Relaxed crystal structures

Sr3Fe2TiO9 (P4/mmm), relaxed in r2SCAN+U:
{"group": "P4/mmm", "cell": {"a": 3.875, "c": 11.594}, "sites": [["Ti", "1a", 0, 0, 0], ["Sr", "1d", 0.5, 0.5, 0.5], ["Sr", "2h", 0.5, 0.5, 0.1706], ["Fe", "2g", 0, 0, 0.3345], ["O", "2f", 0, 0.5, 0], ["O", "2g", 0, 0, 0.1691], ["O", "4i", 0, 0.5, 0.3348], ["O", "1b", 0, 0, 0.5]]}

Ba2SrFe2TiO8 (P4/mmm), relaxed in r2SCAN+U:
{"group": "P4/mmm", "cell": {"a": 3.964, "c": 11.791}, "sites": [["Ti", "1a", 0, 0, 0], ["Sr", "1d", 0.5, 0.5, 0.5], ["Ba", "2h", 0.5, 0.5, 0.1756], ["Fe", "2g", 0, 0, 0.331], ["O", "2f", 0, 0.5, 0], ["O", "2g", 0, 0, 0.1682], ["O", "4i", 0, 0.5, 0.3594]]}

Ba3Fe2TiO8 (P4/mmm), relaxed in r2SCAN+U:
{"group": "P4/mmm", "cell": {"a": 3.983, "c": 12.172}, "sites": [["Ti", "1a", 0, 0, 0], ["Ba", "1d", 0.5, 0.5, 0.5], ["Ba", "2h", 0.5, 0.5, 0.1703], ["Fe", "2g", 0, 0, 0.319], ["O", "2f", 0, 0.5, 0], ["O", "2g", 0, 0, 0.1624], ["O", "4i", 0, 0.5, 0.3466]]}

Sr3FeGaO6 (Cmmm), relaxed in r2SCAN+U:
{"group": "Cmmm", "cell": {"a": 20.07, "b": 5.489, "c": 5.489}, "sites": [["Sr", "2b", 0.5, 0, 0], ["Sr", "2d", 0, 0, 0.5], ["Sr", "4g", 0.3195, 0, 0], ["Sr", "4h", 0.1814, 0, 0.5], ["Fe", "4g", 0.1025, 0, 0], ["Ga", "4h", 0.3967, 0, 0.5], ["O", "4g", 0.1963, 0, 0], ["O", "4h", 0.3035, 0, 0.5], ["O", "16r", 0.0845, 0.2522, 0.252]]}

Sr4La2Fe2Ga2O13 (Cmmm), relaxed in r2SCAN+U:
{"group": "Cmmm", "cell": {"a": 20.063, "b": 5.543, "c": 5.538}, "sites": [["La", "2b", 0.5, 0, 0], ["La", "2d", 0, 0, 0.5], ["Sr", "4g", 0.32, 0, 0], ["Sr", "4h", 0.1844, 0, 0.5], ["Fe", "4g", 0.1072, 0, 0], ["Ga", "4h", 0.4053, 0, 0.5], ["O", "4g", 0.2005, 0, 0], ["O", "4h", 0.309, 0, 0.5], ["O", "16r", 0.0855, 0.2431, 0.2433], ["O", "2c", 0.5, 0, 0.5]]}

Sr3FeGaO6 (Cmcm), relaxed in r2SCAN+U:
{"group": "Cmcm", "cell": {"a": 5.491, "b": 20.072, "c": 5.491}, "sites": [["Sr", "4c", 0, 0.7501, 0.25], ["Sr", "4c", 0, 0.5695, 0.25], ["Sr", "4c", 0, 0.9314, 0.25], ["Fe", "4c", 0, 0.3526, 0.25], ["Ga", "4c", 0, 0.1466, 0.25], ["O", "4c", 0, 0.4464, 0.25], ["O", "4c", 0, 0.0534, 0.25], ["O", "16h", 0.2522, 0.3345, 0.5024]]}

BaSr5Fe2Ga2O12 (Amm2), relaxed in r2SCAN+U:
{"group": "Amm2", "cell": {"a": 5.517, "b": 5.517, "c": 20.443}, "sites": [["Ba", "2a", 0, 0, 0.7503], ["Sr", "2a", 0, 0, 0.5682], ["Sr", "2a", 0, 0, 0.933], ["Fe", "2a", 0, 0, 0.3561], ["Ga", "2a", 0, 0, 0.1433], ["O", "2a", 0, 0, 0.4479], ["O", "2a", 0, 0, 0.0522], ["Sr", "2b", 0.5, 0, 0.25], ["Sr", "2b", 0.5, 0, 0.4312], ["Sr", "2b", 0.5, 0, 0.0682], ["Fe", "2b", 0.5, 0, 0.6441], ["Ga", "2b", 0.5, 0, 0.857], ["O", "2b", 0.5, 0, 0.5525], ["O", "2b", 0.5, 0, 0.9481], ["O", "8f", 0.256, 0.2486, 0.3384], ["O", "8f", 0.2511, 0.2442, 0.1618]]}

BaSr11Fe8O24 (C2/m), relaxed in r2SCAN:
{"group": "C2/m", "cell": {"a": 11.003, "b": 11.003, "c": 10.472, "beta": 105.22}, "sites": [["Ba", "2a", 0, 0, 0], ["Sr", "2b", 0, 0.5, 0], ["Sr", "4e", 0.25, 0.25, 0], ["Sr", "4i", 0.0908, 0, 0.3613], ["Sr", "4i", 0.5902, 0, 0.3624], ["Sr", "8j", 0.3403, 0.2496, 0.3611], ["Fe", "4i", 0.3038, 0, 0.2075], ["Fe", "4i", 0.8003, 0, 0.2086], ["Fe", "8j", 0.052, 0.2518, 0.208], ["O", "4i", 0.3517, 0, 0.3936], ["O", "4i", 0.8454, 0, 0.3952], ["O", "8j", 0.0986, 0.2533, 0.3942], ["O", "8j", 0.1714, 0.1272, 0.1768], ["O", "8j", 0.9172, 0.1271, 0.1774], ["O", "8j", 0.4174, 0.1247, 0.1681], ["O", "8j", 0.6669, 0.1246, 0.1687]]}

BaSr11Fe8O24 (Cm), relaxed in r2SCAN+U:
{"group": "Cm", "cell": {"a": 20.5, "b": 3.907, "c": 15.627, "beta": 100.99}, "sites": [["Ba", "2a", 0.1822, 0, 0.0452], ["Sr", "2a", 0.181, 0, 0.2967], ["Sr", "2a", 0.1805, 0, 0.545], ["Sr", "2a", 0.1809, 0, 0.7933], ["Sr", "2a", 0.0006, 0, -0.0007], ["Sr", "2a", 0.0003, 0, 0.2516], ["Sr", "2a", 0, 0, 0.5001], ["Sr", "2a", -0.0006, 0, 0.7483], ["Sr", "2a", 0.8214, 0, 0.2068], ["Sr", "2a", 0.8194, 0, 0.455], ["Sr", "2a", 0.8194, 0, 0.7044], ["Sr", "2a", 0.8214, 0, 0.9534], ["Fe", "2a", 0.6015, 0, 0.1529], ["Fe", "2a", 0.6024, 0, 0.4013], ["Fe", "2a", 0.6022, 0, 0.6497], ["Fe", "2a", 0.6013, 0, 0.8971], ["Fe", "2a", 0.4011, 0, 0.1002], ["Fe", "2a", 0.398, 0, 0.3503], ["Fe", "2a", 0.3973, 0, 0.5989], ["Fe", "2a", 0.3981, 0, 0.8485], ["O", "2a", 0.696, 0, 0.1815], ["O", "2a", 0.6966, 0, 0.4251], ["O", "2a", 0.6964, 0, 0.6732], ["O", "2a", 0.6958, 0, 0.9157], ["O", "2a", 0.3078, 0, 0.0768], ["O", "2a", 0.304, 0, 0.3264], ["O", "2a", 0.3033, 0, 0.5753], ["O", "2a", 0.304, 0, 0.8256], ["O", "2a", 0.0829, 0, 0.1477], ["O", "2a", 0.085, 0, 0.3971], ["O", "2a", 0.0847, 0, 0.6453], ["O", "2a", 0.0825, 0, 0.8929], ["O", "2a", 0.5838, 0, 0.0206], ["O", "2a", 0.5832, 0, 0.2724], ["O", "2a", 0.5837, 0, 0.5209], ["O", "2a", 0.5824, 0, 0.7687], ["O", "2a", 0.9184, 0, 0.1046], ["O", "2a", 0.9154, 0, 0.3544], ["O", "2a", 0.9149, 0, 0.6032], ["O", "2a", 0.9154, 0, 0.8531], ["O", "2a", 0.4162, 0, 0.2299], ["O", "2a", 0.416, 0, 0.4792], ["O", "2a", 0.4152, 0, 0.728], ["O", "2a", 0.4164, 0, 0.9781]]}
